Relaxed structures from a DFT study of HCl adsorbed on bare RuAl(110)

They can include metastable forms and reference structures, such as a clean host or a free molecule. Learned potentials proposed many of the starting structures, and made any amorphous part.

A slab (Al32ClHRu32), relaxed in r2SCAN+rVV10 with the first 32 atoms held:
66
Lattice="11.9071 0 0 -5.9535 8.4196 0 0 0 23" pbc="T T F"
Al 1.488 0 5
Al 4.465 0 5
Al 7.442 0 5
Al 10.419 0 5
Ru 0 2.105 5
Ru 2.977 2.105 5
Ru 5.954 2.105 5
Ru 8.93 2.105 5
Al -1.488 4.21 5
Al 1.488 4.21 5
Al 4.465 4.21 5
Al 7.442 4.21 5
Ru -2.977 6.315 5
Ru 0 6.315 5
Ru 2.977 6.315 5
Ru 5.954 6.315 5
Ru 0 0 7.105
Ru 2.977 0 7.105
Ru 5.954 0 7.105
Ru 8.93 0 7.105
Al -1.488 2.105 7.105
Al 1.488 2.105 7.105
Al 4.465 2.105 7.105
Al 7.442 2.105 7.105
Ru -2.977 4.21 7.105
Ru 0 4.21 7.105
Ru 2.977 4.21 7.105
Ru 5.954 4.21 7.105
Al -4.465 6.315 7.105
Al -1.488 6.315 7.105
Al 1.488 6.315 7.105
Al 4.465 6.315 7.105
Al 1.495 0.002 9.192
Ru -0.001 2.1 9.193
Ru 2.976 2.105 9.192
Ru 5.96 2.101 9.203
Ru 8.925 2.103 9.201
Al -1.486 4.205 9.179
Al 1.487 4.206 9.187
Al 4.464 4.21 9.178
Al 7.442 4.212 9.185
Ru -2.979 6.313 9.185
Ru -0.004 6.317 9.188
Ru 2.981 6.314 9.183
Ru 5.957 6.317 9.184
Al -1.482 8.418 9.218
Al 1.488 8.41 9.225
Al 4.452 8.417 9.2
Al 1.489 6.247 11.245
Ru 0.004 0.004 11.268
Ru 2.983 0.005 11.332
Al 1.488 2.102 11.299
Al 4.478 2.127 11.263
Al 10.403 2.088 11.29
Al 7.442 2.211 11.286
Ru -0.02 4.193 11.278
Ru 2.994 4.202 11.276
Ru -2.959 4.255 11.275
Ru 5.938 4.257 11.274
Al -4.465 6.342 11.278
Al -1.464 6.331 11.265
Al 4.44 6.351 11.28
Ru 0.037 8.385 11.412
Ru 2.932 8.386 11.355
H 4.495 0.359 12.294
Cl 7.499 0.782 13.236

A slab (Al32ClHRu32), relaxed in r2SCAN+rVV10 with the first 32 atoms held:
66
Lattice="11.9071 0 0 -5.9535 8.4196 0 0 0 23" pbc="T T F"
Al 1.488 0 5
Al 4.465 0 5
Al 7.442 0 5
Al 10.419 0 5
Ru 0 2.105 5
Ru 2.977 2.105 5
Ru 5.954 2.105 5
Ru 8.93 2.105 5
Al -1.488 4.21 5
Al 1.488 4.21 5
Al 4.465 4.21 5
Al 7.442 4.21 5
Ru -2.977 6.315 5
Ru 0 6.315 5
Ru 2.977 6.315 5
Ru 5.954 6.315 5
Ru 0 0 7.105
Ru 2.977 0 7.105
Ru 5.954 0 7.105
Ru 8.93 0 7.105
Al -1.488 2.105 7.105
Al 1.488 2.105 7.105
Al 4.465 2.105 7.105
Al 7.442 2.105 7.105
Ru -2.977 4.21 7.105
Ru 0 4.21 7.105
Ru 2.977 4.21 7.105
Ru 5.954 4.21 7.105
Al -4.465 6.315 7.105
Al -1.488 6.315 7.105
Al 1.488 6.315 7.105
Al 4.465 6.315 7.105
Al 1.49 0.001 9.183
Al 4.461 0.001 9.184
Al 7.443 0.004 9.183
Al 10.42 0.001 9.183
Ru -0.001 2.104 9.19
Ru 2.973 2.119 9.19
Ru 5.958 2.111 9.186
Ru 8.931 2.109 9.189
Al -1.481 4.212 9.194
Al 1.484 4.213 9.216
Al 4.47 4.213 9.244
Al 7.434 4.21 9.193
Ru -2.978 6.311 9.191
Ru -0.003 6.32 9.192
Ru 2.973 6.307 9.191
Ru 5.959 6.309 9.187
Al 4.461 2.049 11.235
Al 4.472 6.379 11.233
Ru 0.013 0.015 11.278
Ru 8.928 0.021 11.273
Al -1.484 2.125 11.286
Al 1.502 2.111 11.271
Al 7.425 2.117 11.29
Ru 0.011 4.218 11.338
Ru 8.919 4.206 11.267
Al -1.496 6.301 11.287
Al 1.501 6.335 11.271
Al 7.425 6.294 11.292
Ru -2.989 8.408 11.279
Ru 0.001 8.414 11.274
Ru 5.917 4.204 11.41
Ru 3.012 4.223 11.456
H 1.501 4.544 12.338
Cl 4.518 4.189 13.366

A slab (Al32ClHRu32), relaxed in r2SCAN+rVV10 with the first 32 atoms held:
66
Lattice="11.9071 0 0 -5.9535 8.4196 0 0 0 23" pbc="T T F"
Al 1.488 0 5
Al 4.465 0 5
Al 7.442 0 5
Al 10.419 0 5
Ru 0 2.105 5
Ru 2.977 2.105 5
Ru 5.954 2.105 5
Ru 8.93 2.105 5
Al -1.488 4.21 5
Al 1.488 4.21 5
Al 4.465 4.21 5
Al 7.442 4.21 5
Ru -2.977 6.315 5
Ru 0 6.315 5
Ru 2.977 6.315 5
Ru 5.954 6.315 5
Ru 0 0 7.105
Ru 2.977 0 7.105
Ru 5.954 0 7.105
Ru 8.93 0 7.105
Al -1.488 2.105 7.105
Al 1.488 2.105 7.105
Al 4.465 2.105 7.105
Al 7.442 2.105 7.105
Ru -2.977 4.21 7.105
Ru 0 4.21 7.105
Ru 2.977 4.21 7.105
Ru 5.954 4.21 7.105
Al -4.465 6.315 7.105
Al -1.488 6.315 7.105
Al 1.488 6.315 7.105
Al 4.465 6.315 7.105
Al 1.486 0.002 9.198
Al 4.472 0.002 9.198
Al 7.437 0.006 9.182
Al 10.418 0.001 9.217
Ru 0.001 2.097 9.196
Ru 2.978 2.107 9.188
Ru 5.952 2.111 9.19
Ru 8.93 2.108 9.188
Al -1.48 4.207 9.185
Al 1.482 4.205 9.19
Al 4.472 4.205 9.2
Al 7.434 4.206 9.199
Ru -2.96 6.311 9.175
Ru 0 6.313 9.19
Ru 2.963 6.314 9.177
Ru 5.952 6.316 9.222
Al -4.398 6.33 11.24
Al 4.395 6.324 11.243
Ru 2.971 0.016 11.277
Ru 5.989 0.003 11.289
Ru 8.892 0.014 11.326
Al -1.483 2.131 11.252
Al 1.48 2.114 11.275
Al 4.487 2.104 11.278
Al 7.427 2.145 11.258
Ru -2.955 4.222 11.271
Ru -0.004 4.223 11.293
Ru 2.968 4.204 11.275
Ru 5.952 4.216 11.322
Al -1.482 6.346 11.296
Al 1.49 6.304 11.288
Ru 0.007 0.025 11.364
H 10.389 0.383 12.249
Cl 5.989 6.099 13.142

A slab (Al32ClHRu32), relaxed in rev-vdW-DF2 with the first 32 atoms held:
66
Lattice="11.9714 0 0 -5.9857 8.465 0 0 0 23.1242" pbc="T T F"
Al 1.496 0 5.027
Al 4.489 0 5.027
Al 7.482 0 5.027
Al 10.475 0 5.027
Ru 0 2.116 5.027
Ru 2.993 2.116 5.027
Ru 5.986 2.116 5.027
Ru 8.978 2.116 5.027
Al -1.496 4.233 5.027
Al 1.496 4.233 5.027
Al 4.489 4.233 5.027
Al 7.482 4.233 5.027
Ru -2.993 6.349 5.027
Ru 0 6.349 5.027
Ru 2.993 6.349 5.027
Ru 5.986 6.349 5.027
Ru 0 0 7.143
Ru 2.993 0 7.143
Ru 5.986 0 7.143
Ru 8.978 0 7.143
Al -1.496 2.116 7.143
Al 1.496 2.116 7.143
Al 4.489 2.116 7.143
Al 7.482 2.116 7.143
Ru -2.993 4.233 7.143
Ru 0 4.233 7.143
Ru 2.993 4.233 7.143
Ru 5.986 4.233 7.143
Al -4.489 6.349 7.143
Al -1.496 6.349 7.143
Al 1.496 6.349 7.143
Al 4.489 6.349 7.143
Al 4.485 0.004 9.229
Al 7.486 0.003 9.23
Ru 0 2.113 9.24
Ru 2.989 2.122 9.238
Ru 5.986 2.122 9.244
Ru 8.983 2.122 9.238
Al -1.488 4.233 9.228
Al 1.489 4.232 9.229
Ru -2.988 6.344 9.237
Ru 2.988 6.342 9.239
Ru 5.985 6.343 9.244
Ru 0 6.352 9.24
Al -4.484 8.462 9.229
Al 4.485 8.462 9.23
Al 4.502 4.232 9.256
Al 7.468 4.233 9.257
Ru 2.993 -0.001 11.334
Ru 5.983 0.003 11.318
Ru 8.979 0.001 11.33
Al 4.48 2.119 11.35
Al 7.49 2.117 11.349
Ru -2.96 4.231 11.316
Ru -0.001 4.232 11.336
Ru 2.964 4.234 11.32
Al -4.479 6.345 11.346
Ru -5.982 8.461 11.318
Al -1.491 2.107 11.373
Al 1.493 2.11 11.37
Ru 5.986 4.233 11.432
Al 4.482 6.35 11.353
Al -1.492 6.356 11.371
Al 1.491 6.357 11.372
Cl 5.951 4.232 14.006
H 7.223 4.207 14.293

A slab (Al32ClHRu32), relaxed in vdW-DF2 with the first 32 atoms held:
66
Lattice="12.2309 0 0 -6.1155 8.6486 0 0 0 23.6256" pbc="T T F"
Al 1.528 0 5.136
Al 4.586 0 5.136
Al 7.644 0 5.136
Al 10.702 0 5.136
Ru 0 2.162 5.136
Ru 3.058 2.162 5.136
Ru 6.116 2.162 5.136
Ru 9.173 2.162 5.136
Al -1.529 4.324 5.136
Al 1.529 4.324 5.136
Al 4.586 4.324 5.136
Al 7.644 4.324 5.136
Ru -3.058 6.487 5.136
Ru 0 6.487 5.136
Ru 3.058 6.487 5.136
Ru 6.116 6.487 5.136
Ru 0 0 7.298
Ru 3.058 0 7.298
Ru 6.116 0 7.298
Ru 9.173 0 7.298
Al -1.528 2.162 7.298
Al 1.529 2.162 7.298
Al 4.586 2.162 7.298
Al 7.644 2.162 7.298
Ru -3.058 4.324 7.298
Ru 0 4.324 7.298
Ru 3.058 4.324 7.298
Ru 6.116 4.324 7.298
Al -4.586 6.487 7.298
Al -1.528 6.487 7.298
Al 1.529 6.487 7.298
Al 4.586 6.487 7.298
Al 4.583 0.002 9.429
Al 7.648 0.002 9.43
Ru 0 2.16 9.438
Ru 3.055 2.167 9.435
Ru 6.115 2.166 9.44
Ru 9.176 2.167 9.435
Al -1.522 4.325 9.428
Al 1.523 4.324 9.429
Ru -3.055 6.482 9.434
Ru 0 6.489 9.438
Ru 3.055 6.482 9.436
Ru 6.115 6.483 9.44
Al -4.583 8.647 9.429
Al 4.583 8.647 9.43
Al 4.601 4.324 9.451
Al 7.63 4.325 9.451
Ru 0.002 0.001 11.572
Ru 3.058 0 11.584
Ru 6.114 0 11.572
Ru 9.173 0.001 11.581
Al -1.526 2.158 11.614
Al 1.527 2.158 11.612
Al 4.581 2.161 11.594
Al 7.65 2.161 11.593
Ru -3.038 4.324 11.568
Ru 0 4.324 11.585
Ru 3.039 4.325 11.57
Al -4.58 6.487 11.59
Al -1.526 6.49 11.613
Al 1.527 6.492 11.614
Al 4.581 6.49 11.596
Ru 6.115 4.325 11.654
Cl 6.093 4.326 14.608
H 7.371 4.322 14.812

A slab (Al32ClHRu32), relaxed in RPBE with the first 32 atoms held:
66
Lattice="12.0857 0 0 -6.0428 8.5458 0 0 0 23.345" pbc="T T F"
Al 1.51 0 5.075
Al 4.532 0 5.075
Al 7.554 0 5.075
Al 10.575 0 5.075
Ru 0 2.137 5.075
Ru 3.022 2.137 5.075
Ru 6.043 2.137 5.075
Ru 9.064 2.137 5.075
Al -1.51 4.273 5.075
Al 1.51 4.273 5.075
Al 4.532 4.273 5.075
Al 7.554 4.273 5.075
Ru -3.022 6.41 5.075
Ru 0 6.41 5.075
Ru 3.022 6.41 5.075
Ru 6.043 6.41 5.075
Ru 0 0 7.212
Ru 3.022 0 7.212
Ru 6.043 0 7.212
Ru 9.064 0 7.212
Al -1.51 2.137 7.212
Al 1.51 2.137 7.212
Al 4.532 2.137 7.212
Al 7.554 2.137 7.212
Ru -3.022 4.273 7.212
Ru 0 4.273 7.212
Ru 3.022 4.273 7.212
Ru 6.043 4.273 7.212
Al -4.532 6.41 7.212
Al -1.51 6.41 7.212
Al 1.51 6.41 7.212
Al 4.532 6.41 7.212
Al 4.527 0.002 9.324
Al 7.559 0.002 9.325
Ru 0 2.132 9.322
Ru 3.019 2.143 9.321
Ru 6.043 2.139 9.327
Ru 9.067 2.143 9.321
Al -1.501 4.273 9.322
Al 1.502 4.273 9.323
Al 4.548 4.273 9.349
Al 7.537 4.273 9.349
Ru -3.018 6.403 9.32
Ru 0 6.413 9.322
Ru 3.018 6.403 9.322
Ru 6.042 6.407 9.327
Al -4.527 8.544 9.324
Al 4.527 8.544 9.325
Ru 6.041 0.002 11.435
Ru 9.064 0.001 11.447
Al 4.526 2.138 11.439
Al 7.56 2.138 11.441
Ru -2.996 4.272 11.429
Ru 2.998 4.274 11.433
Al -4.525 6.405 11.438
Al 4.526 6.41 11.442
Ru -6.04 8.544 11.435
Al -1.506 2.13 11.456
Al 1.508 2.131 11.454
Ru 0 4.273 11.453
Ru 6.042 4.273 11.544
Al -1.507 6.414 11.455
Al 1.506 6.416 11.456
Ru -3.021 8.545 11.45
Cl 5.983 4.277 14.317
H 7.248 4.267 14.593

A slab (Al32ClHRu32), relaxed in rev-vdW-DF2 with the first 32 atoms held:
66
Lattice="11.9714 0 0 -5.9857 8.465 0 0 0 23.1242" pbc="T T F"
Al 1.496 0 5.027
Al 4.489 0 5.027
Al 7.482 0 5.027
Al 10.475 0 5.027
Ru 0 2.116 5.027
Ru 2.993 2.116 5.027
Ru 5.986 2.116 5.027
Ru 8.978 2.116 5.027
Al -1.496 4.233 5.027
Al 1.496 4.233 5.027
Al 4.489 4.233 5.027
Al 7.482 4.233 5.027
Ru -2.993 6.349 5.027
Ru 0 6.349 5.027
Ru 2.993 6.349 5.027
Ru 5.986 6.349 5.027
Ru 0 0 7.143
Ru 2.993 0 7.143
Ru 5.986 0 7.143
Ru 8.978 0 7.143
Al -1.496 2.116 7.143
Al 1.496 2.116 7.143
Al 4.489 2.116 7.143
Al 7.482 2.116 7.143
Ru -2.993 4.233 7.143
Ru 0 4.233 7.143
Ru 2.993 4.233 7.143
Ru 5.986 4.233 7.143
Al -4.489 6.349 7.143
Al -1.496 6.349 7.143
Al 1.496 6.349 7.143
Al 4.489 6.349 7.143
Al 1.505 0.005 9.235
Al 10.462 0 9.247
Ru -0.001 2.114 9.244
Ru 2.993 2.117 9.241
Ru 8.972 2.113 9.249
Al -1.495 4.229 9.22
Al 1.495 4.232 9.229
Al 4.489 4.237 9.22
Al 7.483 4.238 9.229
Ru -2.996 6.351 9.233
Ru -0.005 6.352 9.235
Ru 2.999 6.353 9.232
Ru 5.989 6.355 9.234
Ru 5.992 2.112 9.251
Al -1.486 8.464 9.265
Al 1.491 8.456 9.269
Ru 0.013 0.003 11.313
Al 4.507 2.144 11.346
Ru -0.024 4.204 11.318
Ru 3.012 4.224 11.316
Ru -2.972 4.267 11.317
Ru 5.97 4.279 11.315
Al 1.491 6.271 11.324
Al -1.472 6.354 11.347
Ru 3.006 0.002 11.373
Al 1.503 2.114 11.39
Al 10.453 2.087 11.38
Al 7.478 2.225 11.367
Al -4.484 6.369 11.365
Al 4.467 6.386 11.37
Ru 2.94 8.424 11.389
Ru 0.035 8.423 11.466
H 4.512 0.348 12.361
Cl 7.546 0.737 13.31

A slab (Al32ClHRu32), relaxed in vdW-DF2 with the first 32 atoms held:
66
Lattice="12.2309 0 0 -6.1155 8.6486 0 0 0 23.6256" pbc="T T F"
Al 1.528 0 5.136
Al 4.586 0 5.136
Al 7.644 0 5.136
Al 10.702 0 5.136
Ru 0 2.162 5.136
Ru 3.058 2.162 5.136
Ru 6.116 2.162 5.136
Ru 9.173 2.162 5.136
Al -1.529 4.324 5.136
Al 1.529 4.324 5.136
Al 4.586 4.324 5.136
Al 7.644 4.324 5.136
Ru -3.058 6.487 5.136
Ru 0 6.487 5.136
Ru 3.058 6.487 5.136
Ru 6.116 6.487 5.136
Ru 0 0 7.298
Ru 3.058 0 7.298
Ru 6.116 0 7.298
Ru 9.173 0 7.298
Al -1.528 2.162 7.298
Al 1.529 2.162 7.298
Al 4.586 2.162 7.298
Al 7.644 2.162 7.298
Ru -3.058 4.324 7.298
Ru 0 4.324 7.298
Ru 3.058 4.324 7.298
Ru 6.116 4.324 7.298
Al -4.586 6.487 7.298
Al -1.528 6.487 7.298
Al 1.529 6.487 7.298
Al 4.586 6.487 7.298
Al 1.539 0.005 9.434
Ru 0.001 2.158 9.435
Ru 3.058 2.161 9.435
Al -1.527 4.319 9.412
Al 1.528 4.323 9.429
Al 4.584 4.329 9.414
Al 7.644 4.332 9.428
Ru -3.062 6.491 9.427
Ru -0.004 6.489 9.429
Ru 3.061 6.491 9.426
Ru 6.119 6.495 9.428
Ru 6.124 2.154 9.463
Ru 9.162 2.157 9.459
Al -1.516 8.646 9.465
Al 1.521 8.638 9.465
Al 4.571 8.647 9.452
Ru 0.03 0.006 11.564
Ru 3.066 0.007 11.628
Al 10.69 2.124 11.608
Al 1.536 2.17 11.629
Al 4.596 2.212 11.568
Al 7.637 2.331 11.621
Ru -0.031 4.293 11.565
Ru 3.077 4.321 11.566
Ru -3.02 4.377 11.56
Ru 6.085 4.397 11.562
Al 1.52 6.398 11.565
Al -4.575 6.508 11.607
Al -1.501 6.5 11.578
Al 4.556 6.545 11.608
Ru 2.996 8.594 11.62
Ru 0.037 8.579 11.699
H 4.62 0.493 12.553
Cl 7.706 0.98 13.634

A slab (Al32ClHRu32), relaxed in RPBE with the first 32 atoms held:
66
Lattice="12.0857 0 0 -6.0428 8.5458 0 0 0 23.345" pbc="T T F"
Al 1.51 0 5.075
Al 4.532 0 5.075
Al 7.554 0 5.075
Al 10.575 0 5.075
Ru 0 2.137 5.075
Ru 3.022 2.137 5.075
Ru 6.043 2.137 5.075
Ru 9.064 2.137 5.075
Al -1.51 4.273 5.075
Al 1.51 4.273 5.075
Al 4.532 4.273 5.075
Al 7.554 4.273 5.075
Ru -3.022 6.41 5.075
Ru 0 6.41 5.075
Ru 3.022 6.41 5.075
Ru 6.043 6.41 5.075
Ru 0 0 7.212
Ru 3.022 0 7.212
Ru 6.043 0 7.212
Ru 9.064 0 7.212
Al -1.51 2.137 7.212
Al 1.51 2.137 7.212
Al 4.532 2.137 7.212
Al 7.554 2.137 7.212
Ru -3.022 4.273 7.212
Ru 0 4.273 7.212
Ru 3.022 4.273 7.212
Ru 6.043 4.273 7.212
Al -4.532 6.41 7.212
Al -1.51 6.41 7.212
Al 1.51 6.41 7.212
Al 4.532 6.41 7.212
Al 1.519 0.003 9.329
Ru -0.001 2.132 9.325
Ru 3.022 2.138 9.323
Ru 6.049 2.133 9.335
Ru 9.057 2.134 9.332
Al -1.509 4.268 9.314
Al 1.509 4.271 9.324
Al 4.532 4.276 9.314
Al 7.555 4.278 9.323
Ru -3.023 6.41 9.316
Ru -0.005 6.412 9.318
Ru 3.025 6.412 9.314
Ru 6.046 6.414 9.316
Al 4.518 8.544 9.343
Al -1.501 8.544 9.358
Al 1.507 8.536 9.362
Ru 0.015 0.005 11.43
Al 4.547 2.158 11.432
Ru -3.001 4.31 11.432
Ru -0.023 4.251 11.435
Ru 3.041 4.264 11.433
Ru 6.027 4.316 11.431
Al 1.509 6.339 11.41
Al -4.529 6.431 11.445
Al -1.488 6.423 11.432
Al 4.509 6.45 11.449
Ru 3.032 0.006 11.492
Al 1.514 2.137 11.468
Al 10.557 2.11 11.459
Al 7.552 2.239 11.458
Ru 2.967 8.51 11.508
Ru 0.036 8.51 11.578
H 4.559 0.35 12.459
Cl 7.617 0.772 13.46
